Relaxed surfaces of GeY5Te4 (I4/m)

Miller indices refer to the conventional cell with roughly a = 9.6 Å, c = 6.1 Å. A slab's termination, or an adsorbate's site, needn't be the most stable one. Unless it was free, the lattice is the bulk crystal's, which may come from another functional.

A (001) slab (4 Ge, 16 Te and 20 Y atoms), relaxed in r2SCAN+rVV10:
40
Lattice="9.6483 0 0 0 9.6483 0 0 0 24.4232" pbc="T T F"
Te 3.908 1.898 7.382
Te 7.75 3.908 7.382
Te 1.898 5.741 7.382
Te 5.741 7.75 7.382
Ge 0 0 7.726
Y 6.963 0.926 7.864
Y 0.926 2.685 7.864
Y 8.723 6.963 7.864
Y 2.685 8.723 7.864
Y 4.824 4.824 7.987
Y 3.89 2.156 10.555
Y 7.492 3.89 10.555
Y 2.156 5.758 10.555
Y 5.758 7.492 10.555
Y 0 0 10.754
Te 6.699 0.888 10.807
Te 0.888 2.949 10.807
Ge 4.824 4.824 10.772
Te 8.76 6.699 10.807
Te 2.949 8.76 10.807
Te 3.936 1.875 13.617
Te 7.773 3.936 13.617
Te 1.875 5.712 13.617
Te 5.712 7.773 13.617
Ge 0 0 13.651
Y 4.824 4.824 13.669
Y 6.98 0.934 13.868
Y 0.934 2.668 13.868
Y 8.714 6.98 13.868
Y 2.668 8.714 13.868
Y 0 0 16.436
Y 3.899 2.139 16.559
Y 7.509 3.899 16.559
Y 2.139 5.75 16.559
Y 5.75 7.509 16.559
Ge 4.824 4.824 16.697
Te 6.722 0.916 17.041
Te 0.916 2.926 17.041
Te 8.732 6.722 17.041
Te 2.926 8.732 17.041

A (310) slab (4 Ge, 16 Te and 20 Y atoms), relaxed in r2SCAN+rVV10:
40
Lattice="6.0821 0 0 3.0411 15.2552 0 0 0 24.9183" pbc="T T F"
Te 3.041 12.307 7.501
Te 3.041 0.018 7.569
Te 6.082 9.092 7.572
Te 3.041 6.177 7.825
Ge 6.082 3.067 7.867
Y 6.082 0.213 8.081
Y 3.041 3.077 8.09
Y 6.082 5.868 8.118
Y 3.041 9.313 8.178
Y 6.082 12.191 8.188
Y 6.082 3.092 10.713
Y 6.082 9.438 10.721
Y 3.041 12.205 10.703
Y 6.082 15.049 10.738
Ge 6.082 12.25 10.95
Te 6.082 0.022 11.076
Te 3.041 2.963 11.076
Y 3.041 6.046 11.134
Te 6.082 6.215 11.081
Te 3.041 9.12 11.121
Te 3.041 0.088 13.842
Te 6.082 3.029 13.842
Te 6.082 9.186 13.797
Te 3.041 12.091 13.837
Y 6.082 12.26 13.785
Ge 3.041 6.056 13.969
Y 3.041 3.257 14.181
Y 6.082 6.101 14.215
Y 3.041 8.869 14.198
Y 3.041 15.214 14.205
Y 3.041 6.115 16.73
Y 6.082 8.993 16.74
Y 6.082 2.838 16.837
Y 3.041 12.438 16.8
Y 6.082 15.229 16.829
Te 6.082 12.129 17.093
Ge 3.041 15.239 17.051
Te 3.041 3.033 17.349
Te 3.041 9.215 17.346
Te 6.082 5.999 17.418

A (110) slab (2 Ge, 8 Te and 10 Y atoms), relaxed in r2SCAN+rVV10:
20
Lattice="6.0821 0 0 3.0411 6.8223 0 0 0 27.552" pbc="T T F"
Te 6.082 1.491 7.47
Y 3.041 1.409 7.997
Te 3.041 4.223 8.812
Y 6.082 4.113 9.241
Y 6.082 0.063 10.293
Ge 6.082 6.78 10.326
Y 3.041 2.553 11.536
Te 6.082 2.698 11.892
Y 6.082 5.636 12.875
Te 3.041 5.374 13.054
Te 3.041 1.448 14.498
Y 6.082 1.187 14.677
Te 6.082 4.125 15.66
Y 3.041 4.269 16.016
Ge 6.082 0.042 17.226
Y 6.082 6.76 17.259
Y 6.082 2.71 18.311
Te 3.041 2.6 18.74
Y 3.041 5.414 19.555
Te 6.082 5.332 20.082
